Relaxed structures from a DFT study of (2,4-dimethylpentadienyl)(ethylcyclopentadienyl)ruthenium adsorbed on hydroxylated α-Al2O3(0001), with 15.3 bridging OH per nm²

They can include metastable forms and reference structures, such as a clean host or a free molecule. Learned potentials proposed many of the starting structures, and made any amorphous part.

The free adsorbate (C14H20Ru), relaxed in r2SCAN+rVV10:
35
C14H20Ru
Ru -0.698 -0.551 0.223
C -1.941 0.533 -1.197
C -1.028 1.488 -0.65
C -0.054 2.311 -1.433
C 1.202 2.697 -0.663
C -1.286 1.556 0.754
C -2.344 0.658 1.062
C -2.767 0.02 -0.141
H -2.011 0.265 -2.242
H 0.216 1.761 -2.338
H -0.562 3.221 -1.775
H 1.718 1.806 -0.302
H 0.963 3.316 0.204
H 1.887 3.265 -1.293
H -0.76 2.172 1.466
H -2.748 0.473 2.047
H -3.574 -0.689 -0.24
C -0.414 -2.4 -0.846
C 0.797 -1.641 -0.879
C 1.389 -1.191 -2.187
C 1.397 -1.164 0.324
C 0.809 -1.192 1.626
C 1.416 -0.315 2.688
C -0.397 -1.913 1.879
H -0.91 -2.51 -1.807
H -0.512 -3.273 -0.216
H 0.605 -1.056 -2.933
H 2.076 -1.95 -2.572
H 1.94 -0.254 -2.089
H 2.261 -0.516 0.204
H 1.943 0.541 2.263
H 2.128 -0.889 3.29
H 0.643 0.053 3.363
H -0.51 -2.947 1.586
H -0.874 -1.684 2.828

A slab (Al49C14H41O84Ru), relaxed in r2SCAN+rVV10 with the first 35 atoms held:
189
Lattice="12.5758 0 0 -6.2879 10.891 0 0 0 31" pbc="T T F"
Al 0.001 0 5
Al 8.085 1.556 5
Al 3.594 3.112 5
Al -0.897 4.668 5
Al 7.187 6.224 5
Al 2.696 7.78 5
Al -1.796 9.335 5
O 11.002 0.59 5.137
O 1.299 1.069 5.137
O 3.871 1.453 5.137
O 6.511 2.146 5.137
O 9.383 2.625 5.137
O -0.621 3.009 5.137
O 2.019 3.702 5.137
O 4.892 4.181 5.137
O 7.464 4.565 5.137
O -2.472 5.258 5.137
O 0.401 5.737 5.137
O 2.972 6.121 5.137
O 5.612 6.814 5.137
O -4.091 7.293 5.137
O -1.519 7.677 5.137
O 1.121 8.369 5.137
O 3.994 8.848 5.137
O 6.565 9.233 5.137
O -3.37 9.925 5.137
O -0.498 10.404 5.137
O 2.074 10.789 5.137
Al 5.391 1.038 6.002
Al 0.899 2.594 6.002
Al 8.984 4.149 6.002
Al 4.492 5.705 6.002
Al 0.001 7.261 6.002
Al -4.49 8.817 6.002
Al 3.594 10.373 6.002
Al 2.694 0.52 6.281
Al 10.781 2.075 6.282
Al 6.29 3.63 6.28
Al 1.796 5.188 6.281
Al -2.693 6.742 6.281
Al 5.391 8.298 6.281
Al 0.9 9.854 6.281
O 4.272 0.069 7.281
O 6.789 0.559 7.276
O 9.602 0.931 7.279
O -0.216 1.621 7.281
O 2.295 2.116 7.277
O 5.105 2.488 7.277
O 7.872 3.174 7.28
O 10.385 3.67 7.28
O 0.612 4.046 7.278
O 3.377 4.735 7.277
O 5.893 5.226 7.274
O 8.702 5.599 7.279
O -1.117 6.293 7.282
O 1.398 6.785 7.276
O 4.211 7.157 7.278
O 6.973 7.841 7.282
O -3.093 8.34 7.282
O -0.287 8.714 7.279
O 2.482 9.4 7.28
O 4.996 9.892 7.28
O -4.776 10.268 7.283
Al 8.089 1.55 8.149
Al 3.59 3.114 8.146
Al 7.19 6.216 8.147
Al -1.797 9.34 8.148
Al 0.001 0.002 8.156
Al -0.896 4.671 8.159
Al 2.696 7.778 8.153
Al 5.385 1.045 8.61
Al 0.895 2.599 8.61
Al 8.99 4.141 8.613
Al 4.488 5.705 8.606
Al -0.005 7.27 8.613
Al -4.49 8.814 8.61
Al 3.597 10.368 8.614
O 8.365 0.118 9.459
O 11.195 0.46 9.473
O 1.104 0.967 9.473
O 3.857 1.69 9.459
O 6.699 2.03 9.464
O 9.21 2.513 9.471
O -0.615 3.224 9.474
O 2.197 3.606 9.462
O 4.716 4.074 9.451
O 7.467 4.774 9.46
O -2.282 5.137 9.47
O 0.205 5.64 9.46
O 2.972 6.357 9.451
O 5.8 6.685 9.47
O 8.3 7.182 9.474
O -1.529 7.913 9.472
O 1.305 8.268 9.463
O 3.815 8.741 9.472
O 6.57 9.432 9.473
O -3.196 9.824 9.476
O -0.683 10.304 9.457
Al 2.685 0.557 10.393
Al 10.802 2.06 10.394
Al 6.289 3.607 10.392
Al 1.792 5.225 10.386
Al -2.686 6.736 10.376
Al 5.395 8.27 10.393
Al 0.903 9.855 10.389
Al 8.08 1.568 10.717
Al 3.586 3.168 10.707
Al -0.894 4.681 10.743
Al 7.167 6.196 10.713
Al 2.679 7.811 10.73
Al -1.812 9.387 10.711
Al 6.28 10.852 10.731
O 4.076 0.036 11.591
O 6.938 0.448 11.586
H 4.82 0.665 11.596
O 9.617 1.085 11.566
O -0.437 1.472 11.649
O 2.383 2.104 11.602
O 5.098 2.655 11.557
O 7.679 3.084 11.631
O -2.011 3.54 11.625
H 8.437 3.693 11.64
O 0.649 4.337 11.637
O 3.189 4.699 11.573
O 6.057 5.074 11.612
H 3.916 5.342 11.585
O 8.723 5.772 11.557
O -1.331 6.23 11.611
O 1.523 6.707 11.573
H -0.564 6.827 11.648
O 4.218 7.301 11.568
O -2.991 8.29 11.629
O -0.294 8.898 11.574
O 2.274 9.329 11.629
O 5.164 9.729 11.62
O -4.743 10.573 11.634
H 0.413 1.921 11.732
O 6.761 7.699 11.651
H 7.595 8.186 11.661
H 3.012 9.961 11.655
H 1.063 3.478 11.776
H -4.308 9.767 11.923
H 6.476 4.745 12.412
H 1.756 6.355 12.435
H 7.265 0.198 12.452
H 9.786 1.334 12.475
H 2.68 1.808 12.471
H 5.176 2.822 12.503
H -1.61 3.279 12.458
H 8.909 5.935 12.481
H 4.363 7.552 12.48
H -2.599 7.989 12.455
H -0.113 9.141 12.481
H 5.55 9.481 12.464
H 4.723 5.015 13.551
H 5.374 0.817 13.757
H 3.609 0.43 13.929
H 6.643 2.095 13.929
H 2.206 4.275 13.893
H 6.874 6.048 14.111
C 5.8 1.582 14.391
H 7.301 4.344 14.367
H 2.026 1.095 14.498
C 4.282 4.773 14.505
C 3.091 0.986 14.7
C 2.927 4.389 14.689
C 7.237 5.326 14.847
H 8.249 5.624 15.132
Ru 4.219 2.731 15.397
C 5.883 1.413 15.803
C 4.935 4.803 15.78
H 7.679 2.567 16.017
C 3.413 0.856 16.083
C 2.719 4.173 16.085
C 6.325 5.284 16.069
H 6.261 6.292 16.496
H 7.794 0.924 16.633
C 4.754 0.978 16.561
C 7.131 1.791 16.552
H 1.789 3.881 16.55
H 1.4 1.19 16.745
C 3.956 4.423 16.756
H 6.768 4.658 16.849
C 2.32 0.731 17.11
H -4.185 10.565 17.297
H 4.879 0.965 17.641
H 6.915 2.146 17.562
H 4.122 4.374 17.823
H 2.59 1.194 18.061

A slab (Al49C14H41O84Ru), relaxed in r2SCAN+rVV10 with the first 35 atoms held:
189
Lattice="12.5758 0 0 -6.2879 10.891 0 0 0 31" pbc="T T F"
Al 0.001 0 5
Al 8.085 1.556 5
Al 3.594 3.112 5
Al -0.897 4.668 5
Al 7.187 6.224 5
Al 2.696 7.78 5
Al -1.796 9.335 5
O 11.002 0.59 5.137
O 1.299 1.069 5.137
O 3.871 1.453 5.137
O 6.511 2.146 5.137
O 9.383 2.625 5.137
O -0.621 3.009 5.137
O 2.019 3.702 5.137
O 4.892 4.181 5.137
O 7.464 4.565 5.137
O -2.472 5.258 5.137
O 0.401 5.737 5.137
O 2.972 6.121 5.137
O 5.612 6.814 5.137
O -4.091 7.293 5.137
O -1.519 7.677 5.137
O 1.121 8.369 5.137
O 3.994 8.848 5.137
O 6.565 9.233 5.137
O -3.37 9.925 5.137
O -0.498 10.404 5.137
O 2.074 10.789 5.137
Al 5.391 1.038 6.002
Al 0.899 2.594 6.002
Al 8.984 4.149 6.002
Al 4.492 5.705 6.002
Al 0.001 7.261 6.002
Al -4.49 8.817 6.002
Al 3.594 10.373 6.002
Al 2.695 0.52 6.281
Al 10.78 2.075 6.281
Al 6.288 3.631 6.282
Al 1.798 5.187 6.281
Al -2.694 6.742 6.28
Al 5.391 8.298 6.282
Al 0.899 9.854 6.28
O 4.275 0.066 7.28
O 6.789 0.559 7.277
O 9.598 0.933 7.279
O -0.216 1.621 7.281
O 2.297 2.116 7.279
O 5.106 2.489 7.281
O 7.868 3.177 7.281
O 10.382 3.671 7.277
O 0.616 4.045 7.278
O 3.377 4.733 7.283
O 5.89 5.227 7.28
O 8.699 5.6 7.279
O -1.114 6.289 7.279
O 1.4 6.783 7.279
O 4.208 7.156 7.28
O 6.97 7.845 7.282
O -3.092 8.337 7.277
O -0.283 8.711 7.278
O 2.479 9.4 7.282
O 4.992 9.894 7.279
O -4.775 10.267 7.278
Al -0.896 4.667 8.147
Al -1.796 9.334 8.146
Al 8.085 1.554 8.15
Al 3.594 3.11 8.157
Al 7.187 6.222 8.153
Al 2.697 7.777 8.152
Al -6.286 10.889 8.151
Al 5.385 1.039 8.612
Al 0.898 2.593 8.611
Al 8.979 4.151 8.61
Al 4.49 5.704 8.614
Al -0.001 7.262 8.61
Al -4.493 8.817 8.612
Al 3.591 10.373 8.612
O 8.362 0.12 9.465
O 11.185 0.476 9.469
O 1.113 0.961 9.464
O 3.864 1.676 9.465
O 6.696 2.033 9.466
O 9.197 2.521 9.465
O -0.623 3.234 9.46
O 2.2 3.589 9.474
O 4.703 4.074 9.471
O 7.461 4.788 9.466
O -2.29 5.146 9.466
O 0.214 5.635 9.463
O 2.972 6.344 9.467
O 5.795 6.702 9.472
O 8.297 7.186 9.467
O -1.521 7.898 9.46
O 1.306 8.255 9.471
O 3.808 8.745 9.469
O 6.565 9.455 9.467
O -3.188 9.812 9.464
O -0.68 10.296 9.46
Al 2.694 0.515 10.397
Al 10.778 2.074 10.379
Al 6.289 3.629 10.389
Al 1.798 5.184 10.387
Al -2.695 6.74 10.388
Al 5.392 8.299 10.389
Al 0.902 9.852 10.388
Al 12.562 0.019 10.721
Al 8.064 1.575 10.722
Al 3.57 3.124 10.736
Al -0.923 4.69 10.713
Al 7.163 6.243 10.727
Al 2.674 7.8 10.724
Al -1.813 9.349 10.709
O 6.937 0.444 11.609
H 4.834 0.609 11.599
O 9.607 1.101 11.57
O -0.413 1.558 11.606
O 2.437 2 11.609
H 0.342 2.173 11.6
O 5.121 2.648 11.555
O 7.663 3.096 11.63
O -2.046 3.556 11.608
O 0.613 4.223 11.573
O 3.172 4.65 11.637
O 6.037 5.111 11.611
O 8.706 5.766 11.569
O -1.323 6.207 11.628
O 1.558 6.663 11.622
O 4.216 7.329 11.574
O 6.768 7.769 11.633
O -2.946 8.225 11.595
H 7.523 8.383 11.645
O -0.276 8.874 11.565
O 2.273 9.321 11.631
O 5.152 9.784 11.623
O -4.768 10.449 11.585
O -2.201 10.878 11.6
H 8.415 3.712 11.652
H 3.933 5.256 11.656
H -0.577 6.83 11.654
H 3.023 9.938 11.656
H 7.319 0.163 12.443
H -1.642 3.266 12.429
H 6.418 4.816 12.441
H 1.99 6.362 12.426
H -2.586 7.964 12.447
H 5.579 9.486 12.431
H 9.76 1.376 12.474
H 2.714 1.732 12.492
H 5.31 2.811 12.478
H 0.718 4.574 12.458
H 8.882 6.018 12.475
H 4.375 7.609 12.475
H -0.113 9.124 12.474
H -4.608 10.699 12.501
H 0.113 1.404 13.68
H -2.736 9.985 13.668
H 4.353 0.727 13.769
H 1.85 3.607 13.872
H -4.206 9.031 14.123
H -0.52 4.446 14.303
H 4.11 2.422 14.385
H 0.664 5.746 14.455
C -3.438 9.73 14.45
C 4.049 1.353 14.596
C 0.379 1.391 14.729
C 1.469 3.76 14.886
C 0.338 4.794 14.884
H 5.873 10.305 15.441
C 1.021 2.451 15.453
H 2.309 4.141 15.475
Ru 2.242 0.615 15.56
C 0.078 0.348 15.67
C -3.058 9.605 15.818
H -0.014 4.989 15.899
C 4.327 1.007 15.952
H -4.578 8.171 16.298
C -2.278 10.607 16.471
H 4.488 3.037 16.625
H -2.935 7.602 16.574
C -3.592 8.474 16.655
C 1.094 2.061 16.822
C 4.839 2.045 16.914
H 5.934 2.071 16.89
C 0.517 0.766 16.959
H -2.123 10.471 17.538
H 1.538 2.648 17.614
H -3.671 8.742 17.71
H 0.432 0.202 17.876
H 4.526 1.848 17.94

A slab (Al49C14H41O84Ru), relaxed in r2SCAN+rVV10 with the first 35 atoms held:
189
Lattice="12.5758 0 0 -6.2879 10.891 0 0 0 31" pbc="T T F"
Al 0.001 0 5
Al 8.085 1.556 5
Al 3.594 3.112 5
Al -0.897 4.668 5
Al 7.187 6.224 5
Al 2.696 7.78 5
Al -1.796 9.335 5
O 11.002 0.59 5.137
O 1.299 1.069 5.137
O 3.871 1.453 5.137
O 6.511 2.146 5.137
O 9.383 2.625 5.137
O -0.621 3.009 5.137
O 2.019 3.702 5.137
O 4.892 4.181 5.137
O 7.464 4.565 5.137
O -2.472 5.258 5.137
O 0.401 5.737 5.137
O 2.972 6.121 5.137
O 5.612 6.814 5.137
O -4.091 7.293 5.137
O -1.519 7.677 5.137
O 1.121 8.369 5.137
O 3.994 8.848 5.137
O 6.565 9.233 5.137
O -3.37 9.925 5.137
O -0.498 10.404 5.137
O 2.074 10.789 5.137
Al 5.391 1.038 6.002
Al 0.899 2.594 6.002
Al 8.984 4.149 6.002
Al 4.492 5.705 6.002
Al 0.001 7.261 6.002
Al -4.49 8.817 6.002
Al 3.594 10.373 6.002
Al 2.696 0.519 6.281
Al 10.78 2.075 6.282
Al 6.289 3.631 6.281
Al 1.797 5.187 6.28
Al -2.694 6.742 6.281
Al 5.391 8.299 6.281
Al 0.899 9.854 6.281
O 4.275 0.065 7.281
O 6.788 0.559 7.279
O 9.597 0.933 7.281
O -0.216 1.621 7.281
O 2.298 2.115 7.278
O 5.107 2.489 7.278
O 7.869 3.177 7.282
O 10.382 3.67 7.28
O 0.615 4.044 7.279
O 3.378 4.733 7.278
O 5.892 5.227 7.278
O 8.7 5.6 7.28
O -1.115 6.288 7.281
O 1.399 6.782 7.277
O 4.209 7.156 7.277
O 6.971 7.845 7.282
O -3.092 8.338 7.279
O -0.284 8.711 7.278
O 2.479 9.401 7.279
O 4.992 9.894 7.278
O -4.775 10.268 7.28
Al 3.596 3.111 8.147
Al 2.696 7.778 8.146
Al 8.085 1.554 8.156
Al -0.897 4.666 8.152
Al 7.189 6.222 8.151
Al -1.794 9.333 8.151
Al -6.288 10.889 8.151
Al 5.389 1.036 8.611
Al 0.895 2.594 8.611
Al 8.982 4.147 8.613
Al 4.491 5.707 8.609
Al -0.001 7.261 8.611
Al -4.493 8.818 8.611
Al 3.588 10.374 8.613
O 8.356 0.12 9.467
O 11.186 0.477 9.469
O 1.112 0.964 9.466
O 3.872 1.678 9.462
O 6.693 2.035 9.469
O 9.195 2.518 9.471
O -0.623 3.231 9.466
O 2.204 3.591 9.464
O 4.707 4.079 9.463
O 7.464 4.789 9.465
O -2.289 5.144 9.471
O 0.212 5.629 9.464
O 2.972 6.342 9.457
O 5.798 6.701 9.469
O 8.3 7.189 9.468
O -1.521 7.897 9.464
O 1.304 8.258 9.464
O 3.811 8.741 9.461
O 6.565 9.456 9.466
O -3.188 9.81 9.471
O -0.686 10.294 9.464
Al 2.696 0.518 10.383
Al 10.779 2.071 10.391
Al 6.291 3.63 10.384
Al 1.798 5.184 10.383
Al -2.693 6.74 10.385
Al 5.393 8.297 10.388
Al 0.895 9.85 10.4
Al 12.555 0.019 10.723
Al 8.06 1.57 10.733
Al 3.571 3.135 10.714
Al -0.92 4.686 10.725
Al 7.166 6.245 10.722
Al 2.678 7.796 10.709
Al -1.813 9.351 10.721
O 6.917 0.447 11.596
H 4.836 0.597 11.621
O 9.605 1.094 11.566
O -0.421 1.54 11.631
O 2.446 2.001 11.6
H 0.331 2.156 11.649
O 5.109 2.671 11.574
O 7.662 3.095 11.634
O -2.045 3.554 11.613
O 0.623 4.209 11.568
O 3.17 4.652 11.629
O 6.048 5.11 11.617
O 8.707 5.772 11.573
O -1.315 6.211 11.631
O 1.546 6.665 11.585
H -0.561 6.827 11.637
O 4.214 7.319 11.565
O 6.764 7.765 11.63
O -2.929 8.22 11.628
O -0.278 8.889 11.582
O 2.285 9.32 11.61
O 5.141 9.778 11.61
H 3.032 9.943 11.622
O -4.766 10.435 11.573
O -2.215 10.883 11.617
H 8.421 3.703 11.654
H 3.915 5.276 11.651
H 7.514 8.383 11.658
H 2.844 1.73 12.431
H -1.657 3.262 12.44
H 6.472 4.819 12.428
H 1.904 6.404 12.437
H -2.49 7.902 12.421
H 5.527 9.495 12.442
H 7.181 0.186 12.482
H 9.773 1.298 12.486
H 5.246 3.017 12.456
H 0.802 4.461 12.473
H 8.862 6.058 12.473
H 4.376 7.57 12.474
H -0.135 9.109 12.509
H -4.614 10.712 12.477
H 1.661 8.325 13.636
H -2.181 9.86 13.691
H 5.229 1.39 13.764
H 2.195 10.056 13.845
H 0.334 7.146 14.002
H 3.671 3.247 14.312
C 0.989 7.928 14.384
H 7.952 0.771 14.519
H 2.788 1.726 14.501
C -1.915 9.887 14.739
C 1.762 10.587 14.683
C 4.932 1.527 14.806
C 3.623 2.318 14.887
H 5.734 2.087 15.297
C 4.793 0.177 15.43
H -2.281 7.803 15.499
Ru 0.078 9.51 15.564
C -1.985 8.823 15.7
C 1.362 7.789 15.753
H 3.38 2.568 15.922
C 2.06 10.222 16.029
H 0.094 6.098 16.113
H 1.803 5.796 16.408
C 1.006 6.541 16.515
C 1.953 8.869 16.476
H 8.152 1.32 16.804
C -1.323 10.735 16.805
C -1.62 9.352 16.975
C 8.658 0.387 17.056
H 9.733 0.595 17.069
H 2.107 8.704 17.539
H 5.288 0.526 17.579
H 0.862 6.732 17.58
H -1.58 8.802 17.903
H 8.358 0.087 18.061

The free adsorbate (C14H20Ru), relaxed in r2SCAN+rVV10:
35
C14H20Ru
Ru -0.608 -0.182 -0.298
C -0.476 1.818 -1.249
C 0.109 1.902 0.057
C 1.491 2.369 0.398
C 2.445 2.401 -0.788
C -0.921 1.571 0.996
C -2.123 1.297 0.276
C -1.84 1.452 -1.118
H 0.038 1.986 -2.182
H 1.422 3.376 0.827
H 1.897 1.735 1.192
H 2.118 3.126 -1.535
H 2.501 1.427 -1.277
H 3.45 2.681 -0.471
H -0.811 1.573 2.071
H -3.08 1.037 0.703
H -2.535 1.303 -1.93
C 0.926 -1.285 -1.363
C 1.069 -1.497 0.042
C 2.34 -1.13 0.757
C -0.03 -1.945 0.836
C -1.387 -2.061 0.405
C -2.448 -2.2 1.463
C -1.742 -1.903 -0.968
H 1.738 -0.729 -1.826
H 0.515 -2.047 -2.01
H 2.866 -0.336 0.225
H 3.012 -1.993 0.792
H 2.157 -0.802 1.782
H 0.136 -1.979 1.909
H -2.149 -1.745 2.409
H -2.658 -3.259 1.646
H -3.379 -1.739 1.133
H -1.239 -2.452 -1.751
H -2.805 -1.769 -1.153
